Relaxed structures: Fd-3m Ge(111) on R-3m Bi2Se3(0001)

1 cell of Ge(111) on 1 of Bi2Se3(0001), with [1-10] along [1-210]; the film is strained by +3.7% and +3.7% in the plane and −1.7% along its normal. The learned potential PET-MAD placed the film on the substrate, for up to three pairs of terminations. DFT then relaxed up to 6 Å on each side of the interface, with the rest of the substrate held and the rest of the film rigid, and the same atoms of each slab alone.

The strained slab of Fd-3m Ge(111) alone (Ge14H), relaxed in r2SCAN+rVV10:
15
Lattice="4.1476 0 0 -2.0738 3.5919 0 0 0 35.84" pbc="T T F"
Ge -0.006 2.368 7.151
Ge 2.075 1.167 7.864
Ge 2.092 1.154 10.356
Ge 2.096 3.546 11.119
Ge 2.088 3.548 13.592
Ge 0.014 2.35 14.35
Ge 0.014 2.351 16.802
Ge 2.088 1.153 17.56
Ge 2.087 1.154 20.011
Ge 2.088 3.547 20.77
Ge 2.092 3.548 23.222
Ge 0.019 2.35 23.988
Ge 0.016 2.35 26.439
Ge 2.09 1.153 27.159
H 2.091 1.151 28.704
